Relaxed structures from a DFT study of As on C's site at the antiphase boundary on (110) in SiC (F-43m)

They can include metastable forms and reference structures, such as a clean host or a free molecule. Learned potentials proposed many of the starting structures, and made any amorphous part.

A guest at one site (AsC175Si176, charge +1), relaxed in r2SCAN:
352
Lattice="6.1609 -8.7129 0 6.1609 8.7129 0 0 0 34.0665" pbc="T T T"
Si 4.619 -6.326 0.642
Si 7.702 -6.326 0.642
C 6.161 -5.24 0.639
Si 4.619 -1.967 0.641
Si 7.702 -1.967 0.641
Si 1.539 -1.97 0.651
Si 10.782 -1.97 0.651
C 3.079 -0.88 0.66
C 6.161 -0.879 0.662
C 9.242 -0.88 0.66
Si 4.621 2.388 0.651
Si 7.7 2.388 0.651
C 3.08 3.476 0.662
C 6.161 3.476 0.666
C 9.241 3.476 0.662
C 6.161 7.832 0.665
Si 6.161 -8.501 2.199
Si 3.078 -4.147 2.198
Si 6.161 -4.145 2.154
Si 9.243 -4.147 2.197
C 4.621 -3.06 2.178
C 7.7 -3.06 2.178
Si 3.077 0.216 2.191
Si 6.161 0.216 2.196
Si 9.243 0.216 2.191
C 1.538 1.302 2.184
C 4.619 1.301 2.192
C 7.702 1.301 2.192
C 10.783 1.302 2.184
Si 6.161 4.564 2.204
C 4.622 5.653 2.192
C 7.7 5.653 2.192
Si 4.609 -6.329 3.709
Si 7.712 -6.328 3.709
C 6.161 -5.241 3.712
Si 1.536 -1.972 3.717
Si 10.785 -1.972 3.717
Si 4.608 -1.949 3.687
Si 7.713 -1.949 3.687
C 3.078 -0.885 3.738
C 9.243 -0.885 3.738
Si 4.624 2.382 3.724
Si 7.697 2.382 3.724
C 6.161 -0.88 3.753
C 3.083 3.473 3.762
C 6.161 3.472 3.767
C 9.238 3.473 3.762
C 6.161 7.832 3.759
Si 6.161 -3.998 5.094
C 4.594 -3.024 5.211
C 7.727 -3.024 5.211
C 1.566 1.253 5.207
C 4.624 1.289 5.246
C 7.698 1.289 5.247
C 10.755 1.253 5.207
C 4.624 5.658 5.241
C 7.697 5.658 5.241
Si 6.161 -8.517 5.316
Si 3.066 -4.139 5.303
Si 9.255 -4.139 5.303
Si 3.104 0.173 5.295
Si 6.161 0.203 5.314
Si 9.217 0.173 5.295
Si 6.161 4.57 5.315
Si 1.538 -1.989 6.777
Si 4.628 -1.992 6.778
Si 7.694 -1.992 6.777
Si 10.783 -1.989 6.778
Si 1.822 2.191 6.766
Si 10.499 2.191 6.766
Si 4.66 2.369 6.779
Si 7.661 2.369 6.779
C 3.085 -0.905 6.914
C 6.161 -0.895 6.905
C 9.236 -0.905 6.914
C 3.15 3.488 6.899
C 6.16 3.474 6.906
C 9.171 3.488 6.899
C 6.161 7.825 6.905
As 6.16 -5.273 6.976
C 3.102 -0.243 8.424
C 6.161 -0.213 8.4
C 9.219 -0.243 8.424
C 6.161 4.15 8.398
C 3.082 4.152 8.399
C 9.239 4.152 8.399
C 6.161 8.527 8.383
Si 4.623 0.879 8.537
Si 7.698 0.879 8.537
Si 4.626 5.249 8.534
Si 7.695 5.249 8.534
Si 4.591 -3.428 8.588
Si 7.731 -3.428 8.588
Si 1.575 0.847 8.569
Si 10.746 0.847 8.569
C 6.161 -4.438 8.68
Si 3.079 -1.306 10.015
Si 6.161 -1.298 10.004
Si 9.242 -1.306 10.015
Si 3.085 3.052 9.992
Si 6.161 3.05 9.987
Si 9.236 3.052 9.992
Si 6.161 7.413 9.993
Si 6.16 -5.663 10.098
C 4.609 -2.368 10.1
C 7.712 -2.369 10.1
C 1.54 1.971 10.061
C 4.621 1.966 10.056
C 7.7 1.967 10.056
C 10.781 1.971 10.061
C 4.624 6.328 10.058
C 7.697 6.328 10.058
C 3.076 -0.2 11.549
C 6.161 -0.202 11.545
C 9.245 -0.2 11.549
C 3.081 4.15 11.538
C 6.161 4.147 11.535
C 9.24 4.149 11.538
C 6.161 8.509 11.539
C 6.161 -4.563 11.607
Si 4.618 -3.476 11.606
Si 7.703 -3.476 11.606
Si 1.54 0.881 11.591
Si 4.62 0.883 11.583
Si 7.701 0.883 11.583
Si 10.781 0.881 11.591
Si 4.623 5.236 11.579
Si 7.698 5.236 11.579
Si 6.161 -5.655 13.138
C 4.619 -2.383 13.122
C 7.702 -2.383 13.121
Si 3.079 -1.297 13.105
Si 6.161 -1.297 13.104
Si 9.243 -1.297 13.105
C 1.539 1.971 13.116
C 4.62 1.971 13.109
C 7.701 1.971 13.109
C 10.782 1.971 13.116
Si 3.081 3.057 13.101
Si 6.161 3.058 13.097
Si 9.24 3.057 13.101
C 4.62 6.326 13.107
C 7.701 6.326 13.107
Si 6.161 7.413 13.099
C 3.08 -0.206 14.64
C 6.161 -0.205 14.638
C 9.241 -0.206 14.64
Si 4.62 0.883 14.649
Si 7.701 0.883 14.649
C 6.161 4.15 14.633
C 3.08 4.15 14.636
C 9.241 4.15 14.636
Si 4.621 5.239 14.647
Si 7.701 5.239 14.647
C 6.161 8.505 14.635
C 6.161 -4.56 14.66
Si 4.62 -3.473 14.658
Si 7.701 -3.473 14.658
Si 1.541 0.881 14.653
Si 10.781 0.881 14.653
Si 6.161 -5.653 16.197
C 4.62 -2.383 16.185
C 7.701 -2.383 16.185
Si 3.08 -1.297 16.187
Si 6.161 -1.296 16.187
Si 9.241 -1.297 16.187
C 1.54 1.971 16.182
C 4.62 1.972 16.178
C 7.701 1.972 16.178
C 10.782 1.971 16.182
Si 3.08 3.059 16.184
Si 6.161 3.06 16.182
Si 9.241 3.059 16.184
C 4.62 6.328 16.178
C 7.701 6.328 16.178
Si 6.161 7.415 16.183
C 6.161 -4.562 17.73
Si 4.62 -3.473 17.722
Si 7.701 -3.473 17.722
C 3.08 -0.205 17.723
C 6.161 -0.205 17.722
C 9.241 -0.205 17.723
Si 1.54 0.882 17.72
Si 4.62 0.883 17.718
Si 7.701 0.884 17.718
Si 10.781 0.882 17.72
C 3.08 4.151 17.721
C 6.161 4.151 17.72
C 9.241 4.151 17.721
Si 4.62 5.239 17.717
Si 7.701 5.239 17.717
C 6.161 8.507 17.721
C 4.62 -2.384 19.249
C 7.701 -2.384 19.249
C 1.54 1.972 19.248
C 4.62 1.973 19.246
C 7.701 1.973 19.246
C 10.781 1.972 19.248
C 4.62 6.328 19.246
C 7.701 6.328 19.246
Si 6.161 -5.654 19.271
Si 3.08 -1.297 19.267
Si 6.161 -1.297 19.267
Si 9.241 -1.297 19.267
Si 3.08 3.059 19.267
Si 6.161 3.059 19.265
Si 9.241 3.059 19.267
Si 6.161 7.415 19.266
C 6.161 -4.559 20.816
Si 4.62 -3.474 20.781
Si 7.701 -3.474 20.781
C 3.08 -0.203 20.814
C 6.161 -0.203 20.814
C 9.241 -0.203 20.814
Si 1.54 0.882 20.78
Si 4.62 0.883 20.779
Si 7.701 0.883 20.779
Si 10.781 0.882 20.78
C 3.08 4.153 20.814
C 6.161 4.153 20.813
C 9.241 4.153 20.814
Si 4.62 5.239 20.779
Si 7.701 5.239 20.779
C 6.161 8.509 20.813
C 4.62 -2.38 22.289
C 7.701 -2.38 22.289
C 1.54 1.976 22.289
C 4.62 1.976 22.289
C 7.701 1.976 22.289
C 10.781 1.976 22.289
C 4.62 6.332 22.288
C 7.701 6.332 22.288
Si 6.161 -5.657 22.366
Si 3.08 -1.3 22.364
Si 6.161 -1.3 22.365
Si 9.241 -1.3 22.364
Si 3.08 3.056 22.364
Si 6.161 3.056 22.364
Si 9.241 3.056 22.364
Si 6.161 7.412 22.364
Si 4.62 -3.463 23.811
Si 7.701 -3.463 23.811
Si 1.54 0.893 23.811
Si 4.62 0.894 23.811
Si 7.701 0.894 23.811
Si 10.781 0.893 23.811
Si 4.62 5.25 23.811
Si 7.701 5.25 23.811
C 6.161 -4.556 23.941
C 3.08 -0.199 23.941
C 6.161 -0.199 23.941
C 9.241 -0.199 23.941
C 3.08 4.157 23.941
C 6.161 4.157 23.941
C 9.241 4.157 23.941
C 6.161 8.513 23.941
C 6.161 -5.243 25.425
C 3.08 -0.887 25.425
C 6.161 -0.886 25.425
C 9.241 -0.887 25.425
C 3.08 3.47 25.425
C 6.161 3.47 25.425
C 9.241 3.47 25.425
C 6.161 7.826 25.425
Si 4.62 -6.336 25.553
Si 7.701 -6.336 25.553
Si 1.54 -1.98 25.554
Si 4.62 -1.979 25.553
Si 7.701 -1.979 25.553
Si 10.781 -1.98 25.554
Si 4.62 2.377 25.554
Si 7.701 2.377 25.554
Si 6.161 -8.499 27
Si 3.08 -4.142 27
Si 6.161 -4.142 26.999
Si 9.241 -4.142 27
Si 3.08 0.214 27
Si 6.161 0.214 27
Si 9.241 0.214 27
Si 6.161 4.57 27.001
C 4.62 -3.062 27.076
C 7.701 -3.062 27.076
C 1.54 1.294 27.077
C 4.62 1.295 27.077
C 7.701 1.295 27.077
C 10.781 1.294 27.077
C 4.62 5.651 27.077
C 7.701 5.651 27.077
C 6.161 -5.24 28.55
Si 4.62 -6.325 28.584
Si 7.701 -6.325 28.584
Si 1.54 -1.969 28.585
Si 4.62 -1.969 28.584
Si 7.701 -1.969 28.584
Si 10.781 -1.969 28.585
C 3.08 -0.883 28.552
C 6.161 -0.883 28.552
C 9.241 -0.883 28.552
Si 4.62 2.388 28.585
Si 7.701 2.388 28.585
C 3.08 3.473 28.552
C 6.161 3.474 28.553
C 9.241 3.473 28.552
C 6.161 7.83 28.553
Si 6.161 -8.502 30.098
Si 3.08 -4.145 30.098
Si 6.161 -4.145 30.093
Si 9.241 -4.145 30.098
C 4.62 -3.058 30.117
C 7.701 -3.058 30.117
Si 3.08 0.211 30.097
Si 6.161 0.212 30.098
Si 9.241 0.211 30.097
C 1.54 1.297 30.118
C 4.62 1.298 30.12
C 7.701 1.298 30.12
C 10.781 1.297 30.118
Si 6.161 4.567 30.099
C 4.62 5.654 30.12
C 7.701 5.654 30.12
Si 4.62 -6.326 31.644
Si 7.701 -6.326 31.643
C 6.161 -5.238 31.637
Si 1.54 -1.97 31.647
Si 4.62 -1.968 31.643
Si 7.701 -1.968 31.643
Si 10.781 -1.97 31.647
C 3.08 -0.881 31.643
C 6.161 -0.88 31.644
C 9.241 -0.881 31.643
Si 4.62 2.387 31.647
Si 7.701 2.387 31.647
C 3.08 3.476 31.644
C 6.161 3.476 31.646
C 9.241 3.476 31.644
C 6.161 7.831 31.645
Si 6.161 -8.504 33.18
Si 3.08 -4.146 33.18
Si 6.161 -4.144 33.166
Si 9.242 -4.146 33.18
C 4.62 -3.057 33.182
C 7.701 -3.058 33.182
Si 3.08 0.21 33.178
Si 6.161 0.211 33.179
Si 9.241 0.21 33.178
C 1.54 1.297 33.184
C 4.62 1.298 33.188
C 7.701 1.298 33.188
C 10.781 1.297 33.184
Si 6.161 4.566 33.183
C 4.621 5.655 33.188
C 7.701 5.655 33.188

A guest at one site (AsC175Si176, charge +1), relaxed in r2SCAN:
352
Lattice="6.1609 -8.7129 0 6.1609 8.7129 0 0 0 34.0665" pbc="T T T"
Si 4.619 -6.33 0.649
Si 7.701 -6.33 0.597
Si 4.618 -1.966 0.641
Si 7.701 -1.968 0.646
Si 10.785 -1.966 0.641
Si 4.623 2.383 0.649
C 6.162 -5.241 0.651
Si 1.54 -1.972 0.652
C 3.078 -0.88 0.66
C 6.16 -0.881 0.664
C 9.242 -0.881 0.664
Si 7.701 2.381 0.654
C 3.08 3.472 0.651
C 6.162 3.471 0.666
C 9.241 3.471 0.666
C 6.164 7.833 0.66
C 1.54 1.295 2.13
Si 6.15 -8.507 2.196
Si 3.078 -4.152 2.203
Si 6.145 -4.126 2.17
Si 9.258 -4.126 2.17
C 4.616 -3.061 2.17
C 7.701 -3.059 2.185
Si 3.091 0.206 2.196
Si 6.165 0.204 2.207
Si 9.238 0.204 2.207
C 4.623 1.295 2.195
C 7.701 1.295 2.198
C 10.779 1.295 2.195
Si 6.163 4.561 2.203
C 4.625 5.652 2.17
C 7.701 5.651 2.194
Si 7.701 -6.164 3.491
Si 4.61 -6.333 3.721
C 6.131 -5.201 3.734
Si 1.54 -1.992 3.732
Si 4.643 -2.005 3.705
Si 7.701 -1.98 3.724
Si 10.759 -2.005 3.705
C 3.111 -0.928 3.741
Si 4.632 2.38 3.721
Si 7.701 2.384 3.729
C 3.11 3.511 3.734
C 6.131 7.785 3.741
C 6.166 -0.892 3.766
C 9.236 -0.892 3.766
C 6.162 3.473 3.768
C 9.241 3.473 3.768
C 4.623 -3.068 5.246
C 4.619 5.645 5.246
Si 3.082 -4.153 5.326
Si 6.161 -4.137 5.324
Si 9.241 -4.137 5.324
C 7.701 -3.065 5.251
Si 3.33 0.023 5.343
Si 12.073 0.023 5.343
Si 6.2 0.204 5.325
Si 9.203 0.204 5.325
As 1.54 1.285 5.28
C 4.68 1.292 5.254
C 7.701 1.299 5.251
C 10.723 1.292 5.254
Si 6.16 4.56 5.326
C 7.701 5.643 5.253
Si 4.612 -6.342 6.796
Si 1.54 -2.008 6.788
Si 4.661 -2.035 6.808
Si 7.701 -1.992 6.788
Si 10.741 -2.035 6.808
Si 4.629 2.371 6.796
Si 7.701 2.372 6.786
C 6.168 -0.895 6.912
C 9.235 -0.895 6.912
C 6.162 3.469 6.915
C 9.24 3.469 6.915
C 6.128 -5.194 6.951
C 3.118 -0.959 6.953
C 3.113 3.519 6.951
C 6.124 7.754 6.953
Si 7.701 -6.151 7.05
C 3.085 -0.206 8.4
C 6.162 -0.205 8.401
C 9.24 -0.205 8.401
C 6.16 4.154 8.405
C 9.243 4.154 8.405
C 6.156 8.507 8.4
C 6.156 -4.535 8.453
Si 4.624 0.889 8.54
Si 7.701 0.891 8.535
Si 10.778 0.889 8.54
C 3.085 4.177 8.453
Si 7.701 5.244 8.544
Si 4.621 -3.47 8.569
Si 7.701 -3.439 8.569
Si 1.54 0.883 8.581
Si 4.62 5.243 8.569
Si 6.16 -5.662 10.018
Si 3.078 -1.298 10.004
Si 6.159 -1.293 9.998
Si 9.244 -1.293 9.998
Si 3.081 3.051 10.018
Si 6.162 3.053 9.992
Si 9.241 3.053 9.992
Si 6.163 7.415 10.004
C 4.615 -2.373 10.07
C 7.701 -2.368 10.078
C 1.54 1.963 10.099
C 4.62 1.97 10.061
C 7.701 1.971 10.057
C 10.782 1.97 10.061
C 4.626 6.34 10.07
C 7.701 6.332 10.061
C 6.161 -4.557 11.55
C 3.08 -0.204 11.548
C 6.16 -0.2 11.542
C 9.242 -0.2 11.542
C 3.081 4.156 11.55
C 6.161 4.152 11.537
C 9.242 4.152 11.537
C 6.162 8.509 11.548
Si 4.618 -3.471 11.586
Si 7.701 -3.47 11.59
Si 1.54 0.879 11.608
Si 4.62 0.883 11.585
Si 7.701 0.885 11.58
Si 10.782 0.883 11.585
Si 4.623 5.242 11.586
Si 7.701 5.239 11.58
Si 6.161 -5.652 13.106
C 4.621 -2.384 13.111
C 7.701 -2.382 13.113
Si 3.081 -1.299 13.102
Si 6.161 -1.295 13.099
Si 9.242 -1.295 13.099
C 1.54 1.975 13.123
C 4.62 1.974 13.109
C 7.701 1.973 13.106
C 10.782 1.974 13.109
Si 3.08 3.061 13.106
Si 6.161 3.06 13.097
Si 9.241 3.06 13.097
C 4.62 6.329 13.111
C 7.701 6.327 13.108
Si 6.161 7.414 13.102
C 6.161 -4.56 14.639
Si 4.621 -3.472 14.649
Si 7.701 -3.471 14.65
C 3.08 -0.205 14.637
C 6.161 -0.204 14.634
C 9.242 -0.204 14.634
Si 4.62 0.884 14.647
Si 7.701 0.885 14.645
Si 10.782 0.884 14.647
C 3.08 4.153 14.639
C 6.161 4.152 14.633
C 9.242 4.152 14.633
Si 4.621 5.241 14.649
Si 7.701 5.24 14.646
C 6.161 8.508 14.637
Si 1.54 0.884 14.655
Si 6.161 -5.652 16.184
C 4.621 -2.383 16.178
C 7.701 -2.382 16.178
Si 3.08 -1.296 16.182
Si 6.161 -1.295 16.181
Si 9.242 -1.295 16.181
C 1.54 1.973 16.182
C 4.62 1.973 16.177
C 7.701 1.973 16.176
C 10.782 1.973 16.177
Si 3.08 3.061 16.184
Si 6.161 3.061 16.18
Si 9.242 3.061 16.18
C 4.621 6.33 16.178
C 7.701 6.329 16.176
Si 6.161 7.417 16.182
C 6.161 -4.56 17.721
Si 4.621 -3.472 17.716
Si 7.701 -3.472 17.716
C 3.08 -0.205 17.72
C 6.161 -0.204 17.719
C 9.242 -0.204 17.719
Si 1.54 0.884 17.718
Si 4.621 0.884 17.715
Si 7.701 0.884 17.714
Si 10.782 0.884 17.715
C 3.08 4.153 17.721
C 6.161 4.152 17.718
C 9.242 4.152 17.718
Si 4.621 5.241 17.716
Si 7.701 5.24 17.715
C 6.161 8.508 17.72
C 4.621 -2.383 19.244
C 7.701 -2.383 19.245
C 1.54 1.973 19.246
C 4.621 1.973 19.244
C 7.701 1.973 19.244
C 10.782 1.973 19.244
C 4.621 6.33 19.244
C 7.701 6.329 19.244
Si 6.161 -5.653 19.264
Si 3.08 -1.297 19.263
Si 6.161 -1.296 19.263
Si 9.241 -1.296 19.263
Si 3.08 3.06 19.264
Si 6.161 3.06 19.263
Si 9.241 3.06 19.263
Si 6.161 7.416 19.263
C 6.161 -4.559 20.811
Si 4.621 -3.473 20.776
Si 7.701 -3.473 20.776
C 3.08 -0.203 20.811
C 6.161 -0.202 20.811
C 9.241 -0.202 20.811
Si 1.54 0.883 20.777
Si 4.621 0.883 20.776
Si 7.701 0.884 20.776
Si 10.782 0.883 20.776
C 3.08 4.154 20.811
C 6.161 4.154 20.811
C 9.241 4.154 20.811
Si 4.621 5.24 20.776
Si 7.701 5.24 20.776
C 6.161 8.51 20.811
C 4.621 -2.38 22.286
C 7.701 -2.38 22.286
C 1.54 1.976 22.286
C 4.621 1.976 22.286
C 7.701 1.976 22.286
C 10.782 1.976 22.286
C 4.621 6.333 22.286
C 7.701 6.332 22.286
Si 6.161 -5.656 22.361
Si 3.08 -1.3 22.361
Si 6.161 -1.299 22.361
Si 9.241 -1.299 22.361
Si 3.08 3.057 22.361
Si 6.161 3.057 22.361
Si 9.241 3.057 22.361
Si 6.161 7.413 22.361
Si 4.621 -3.463 23.807
Si 7.701 -3.463 23.807
Si 1.54 0.893 23.807
Si 4.621 0.893 23.807
Si 7.701 0.894 23.807
Si 10.782 0.893 23.807
Si 4.621 5.25 23.807
Si 7.701 5.25 23.807
C 6.161 -4.555 23.938
C 3.08 -0.199 23.938
C 6.161 -0.199 23.938
C 9.241 -0.199 23.938
C 3.08 4.157 23.938
C 6.161 4.157 23.938
C 9.241 4.157 23.938
C 6.161 8.513 23.938
C 6.161 -5.243 25.421
C 3.081 -0.887 25.422
C 6.161 -0.887 25.422
C 9.241 -0.887 25.422
C 3.08 3.47 25.421
C 6.161 3.469 25.423
C 9.241 3.469 25.423
C 6.161 7.826 25.422
Si 7.701 -6.336 25.548
Si 4.621 -1.98 25.55
Si 10.782 -1.98 25.55
Si 4.621 -6.336 25.55
Si 1.54 -1.98 25.551
Si 7.701 -1.98 25.55
Si 4.621 2.376 25.55
Si 7.701 2.376 25.551
Si 6.161 -8.5 26.996
Si 3.081 -4.143 26.997
Si 6.161 -4.143 26.996
Si 9.241 -4.143 26.996
Si 3.08 0.213 26.996
Si 6.161 0.214 26.997
Si 9.241 0.214 26.997
Si 6.161 4.57 26.997
C 4.621 -3.063 27.074
C 7.701 -3.062 27.074
C 1.54 1.293 27.071
C 4.621 1.294 27.075
C 7.701 1.294 27.076
C 10.782 1.294 27.075
C 7.701 5.65 27.075
C 4.621 5.65 27.074
C 6.161 -5.24 28.548
C 3.08 -0.884 28.549
C 3.08 3.473 28.548
C 6.161 7.829 28.549
Si 4.621 -6.326 28.582
Si 7.701 -6.326 28.576
Si 1.54 -1.97 28.582
Si 4.621 -1.97 28.581
Si 7.701 -1.969 28.581
Si 10.782 -1.97 28.581
C 6.161 -0.883 28.551
C 9.242 -0.883 28.551
Si 4.621 2.387 28.582
Si 7.701 2.387 28.583
C 6.161 3.472 28.551
C 9.241 3.472 28.551
Si 6.161 -8.504 30.093
Si 3.081 -4.147 30.096
Si 6.161 -4.146 30.092
Si 9.242 -4.146 30.092
C 4.621 -3.06 30.115
C 7.701 -3.059 30.116
Si 3.081 0.209 30.093
Si 6.161 0.21 30.096
Si 9.241 0.21 30.096
C 1.54 1.296 30.107
C 4.621 1.297 30.117
C 7.701 1.297 30.119
C 10.782 1.297 30.117
Si 6.161 4.566 30.096
C 4.621 5.653 30.115
C 7.701 5.652 30.118
Si 4.621 -6.327 31.644
Si 7.701 -6.326 31.627
C 6.161 -5.238 31.637
Si 1.54 -1.973 31.645
Si 4.621 -1.971 31.641
Si 7.701 -1.97 31.643
Si 10.782 -1.971 31.641
C 3.081 -0.884 31.64
C 6.161 -0.882 31.644
C 9.242 -0.882 31.644
Si 4.621 2.386 31.644
Si 7.701 2.385 31.647
C 3.081 3.475 31.637
C 6.161 3.474 31.645
C 9.241 3.474 31.645
C 6.161 7.829 31.64
Si 6.161 -8.505 33.172
Si 3.08 -4.149 33.181
Si 6.16 -4.145 33.17
Si 9.243 -4.145 33.17
C 4.619 -3.059 33.182
C 7.701 -3.058 33.184
Si 3.081 0.208 33.172
Si 6.161 0.209 33.18
Si 9.241 0.209 33.18
C 1.54 1.293 33.156
C 4.62 1.296 33.186
C 7.701 1.296 33.189
C 10.782 1.296 33.186
Si 6.162 4.564 33.181
C 4.622 5.654 33.182
C 7.701 5.653 33.189
